Relaxed structures: F-43m BP(111)A on Fm-3m Li2O(111)

4 cells of BP(111)A on 4 of Li2O(111), with [10-1] along [10-1]; the film is strained by +0.8% and +0.8% in the plane and −0.1% along its normal. The learned potential PET-MAD placed the film on the substrate, for up to three pairs of terminations. DFT then relaxed up to 6 Å on each side of the interface, with the rest of the substrate held and the rest of the film rigid, and the same atoms of each slab alone.

The interface (36 B, 56 Li, 28 O and 36 P atoms), relaxed in r2SCAN+rVV10:
156
Lattice="6.4555 0 0 -3.2277 5.5906 0 0 0 53.76" pbc="T T F"
Li 0.002 1.861 6.621
Li 3.23 1.861 6.621
Li -1.612 4.657 6.621
Li 1.616 4.657 6.621
O -1.611 2.794 7.248
O 1.616 2.794 7.248
O -3.225 5.589 7.248
O 0.003 5.589 7.248
Li 1.618 0.932 7.907
Li 4.846 0.932 7.907
Li 0.004 3.727 7.907
Li 3.232 3.727 7.907
Li 1.614 2.793 9.219
Li 4.842 2.793 9.219
Li 0 5.588 9.219
Li 3.228 5.588 9.219
O 1.619 0.931 9.876
O 4.846 0.931 9.876
O 0.005 3.726 9.876
O 3.232 3.726 9.876
Li 0.001 1.862 10.522
Li 3.229 1.862 10.522
Li -1.613 4.657 10.522
Li 1.615 4.657 10.522
Li 1.614 0.932 11.828
Li 4.842 0.932 11.828
Li 0 3.727 11.828
Li 3.228 3.727 11.828
O 0 1.864 12.487
O 3.228 1.864 12.487
O -1.614 4.659 12.487
O 1.614 4.659 12.487
Li 0 0 13.146
Li 3.228 0 13.146
Li -1.614 2.795 13.146
Li 1.614 2.795 13.146
Li 0 1.864 14.463
Li 3.228 1.864 14.463
Li -1.614 4.659 14.463
Li 1.614 4.659 14.463
O 0 0 15.122
O 3.228 0 15.122
O -1.614 2.795 15.122
O 1.614 2.795 15.122
Li 1.614 0.932 15.781
Li 4.842 0.932 15.781
Li 0 3.727 15.781
Li 3.228 3.727 15.781
Li 0 0 17.099
Li 3.228 0 17.099
Li -1.614 2.795 17.099
Li 1.614 2.795 17.099
O 1.614 0.932 17.758
O 4.842 0.932 17.758
O 0 3.727 17.758
O 3.228 3.727 17.758
Li 0 1.864 18.416
Li 3.228 1.864 18.416
Li -1.614 4.659 18.416
Li 1.614 4.659 18.416
Li 1.599 0.94 19.727
Li 4.856 0.94 19.727
Li 0 3.71 19.727
Li 3.228 3.727 19.722
O 3.228 1.893 20.38
O -1.639 4.644 20.38
O 1.639 4.644 20.38
O 0 1.864 20.452
Li 3.227 0 20.917
Li 0 0.026 21.068
Li -1.591 2.782 21.066
Li 1.591 2.782 21.068
Li 3.228 1.811 22.331
Li -1.568 4.685 22.331
Li 1.567 4.686 22.331
O 3.226 0.001 22.7
Li -0.001 1.864 22.676
O 1.641 2.81 23.154
O 4.815 2.811 23.154
O 3.228 5.559 23.154
Li 3.227 3.728 23.733
Li 1.964 0.729 23.877
Li 4.485 0.725 23.882
Li 0.001 4.14 23.882
B 1.642 2.81 24.769
B 4.816 2.81 24.764
B 3.229 5.559 24.769
P 3.227 1.84 25.443
P 0 1.864 25.445
P -1.595 4.671 25.443
P 1.593 4.671 25.442
B 0 1.863 27.414
B 3.228 1.873 27.399
B -1.622 4.654 27.399
B 1.622 4.654 27.398
P 1.62 0.928 28.046
P 4.836 0.928 28.046
P 0 3.734 28.046
P 3.227 3.727 28.061
B 1.614 0.932 30.012
B 4.841 0.932 30.012
B 0 3.727 30.012
B 3.227 3.727 30.012
P 0 0 30.661
P 3.228 0 30.661
P -1.614 2.795 30.661
P 1.614 2.795 30.661
B 0 0 32.624
B 3.227 0 32.624
B -1.614 2.795 32.624
B 1.614 2.795 32.624
P 0 1.863 33.272
P 3.228 1.863 33.272
P -1.614 4.659 33.272
P 1.614 4.659 33.272
B 0 1.864 35.236
B 3.227 1.864 35.236
B -1.614 4.659 35.236
B 1.614 4.659 35.236
P 1.614 0.932 35.884
P 4.841 0.932 35.884
P 0 3.727 35.884
P 3.228 3.727 35.884
B 1.614 0.932 37.847
B 4.841 0.932 37.847
B 0 3.727 37.847
B 3.227 3.727 37.847
P 0 0 38.495
P 3.228 0 38.495
P -1.614 2.795 38.495
P 1.614 2.795 38.495
B 0 0 40.459
B 3.227 0 40.459
B -1.614 2.795 40.459
B 1.614 2.795 40.459
P 0 1.863 41.107
P 3.228 1.863 41.107
P -1.614 4.659 41.107
P 1.614 4.659 41.107
B 3.225 1.838 43.061
B -0.005 1.868 43.103
B -1.598 4.669 43.057
B 1.592 4.673 43.06
P 3.224 3.727 43.557
P 1.611 0.929 43.764
P 4.836 0.931 43.764
P -0.004 3.734 43.766
B 3.221 3.729 45.384
B 1.683 0.887 45.787
B 4.765 0.885 45.788
B -0.006 3.808 45.787
P 1.664 2.826 46.344
P 4.777 2.825 46.341
P 3.223 5.52 46.35
P -0.005 5.586 46.564
B 3.222 3.721 47.131

The strained slab of F-43m BP(111)A alone (36 B and 36 P atoms), relaxed in r2SCAN+rVV10:
72
Lattice="6.4555 0 0 -3.2277 5.5906 0 0 0 35.84" pbc="T T F"
B 1.678 2.83 6.98
B 4.778 2.829 6.98
B 3.228 5.515 6.98
P 3.228 1.767 7.09
P -1.532 4.703 7.089
P 1.535 4.702 7.091
P 0.001 1.861 7.232
B 3.231 1.844 9.142
B -1.598 4.662 9.142
B 1.602 4.663 9.142
B 0.003 1.859 9.242
P 1.628 0.921 9.813
P 4.834 0.921 9.813
P 0.002 3.736 9.813
P 3.23 3.723 9.787
B 1.616 0.928 11.775
B 4.844 0.928 11.775
B 0.002 3.723 11.775
B 3.23 3.723 11.775
P -1.611 2.791 12.424
P 1.617 2.791 12.424
P -3.225 5.586 12.424
P 0.003 5.586 12.424
B -1.611 2.791 14.387
B 1.616 2.791 14.387
B -3.225 5.587 14.387
B 0.002 5.587 14.387
P 0.003 1.859 15.035
P 3.23 1.859 15.035
P -1.611 4.654 15.035
P 1.617 4.654 15.035
B 0.002 1.859 16.998
B 3.23 1.859 16.998
B -1.611 4.655 16.998
B 1.616 4.655 16.998
P 1.617 0.927 17.647
P 4.844 0.927 17.647
P 0.003 3.723 17.647
P 3.23 3.723 17.647
B 1.616 0.928 19.61
B 4.844 0.928 19.61
B 0.002 3.723 19.61
B 3.23 3.723 19.61
P -1.611 2.791 20.258
P 1.617 2.791 20.258
P -3.225 5.586 20.258
P 0.003 5.586 20.258
B -1.611 2.791 22.221
B 1.616 2.791 22.221
B -3.225 5.587 22.221
B 0.002 5.587 22.221
P 0.003 1.859 22.87
P 3.23 1.859 22.87
P -1.611 4.654 22.87
P 1.617 4.654 22.87
B 3.228 1.833 24.823
B -1.595 4.665 24.82
B 1.595 4.668 24.823
B -0.002 1.864 24.865
P 3.226 3.723 25.32
P 1.614 0.925 25.526
P 4.839 0.927 25.527
P -0.001 3.73 25.529
B 3.224 3.724 27.147
B -0.003 3.804 27.549
B 1.686 0.883 27.55
B 4.768 0.881 27.551
P 1.667 2.822 28.107
P 4.78 2.821 28.104
P 3.226 5.516 28.113
P -0.002 5.582 28.327
B 3.225 3.717 28.894
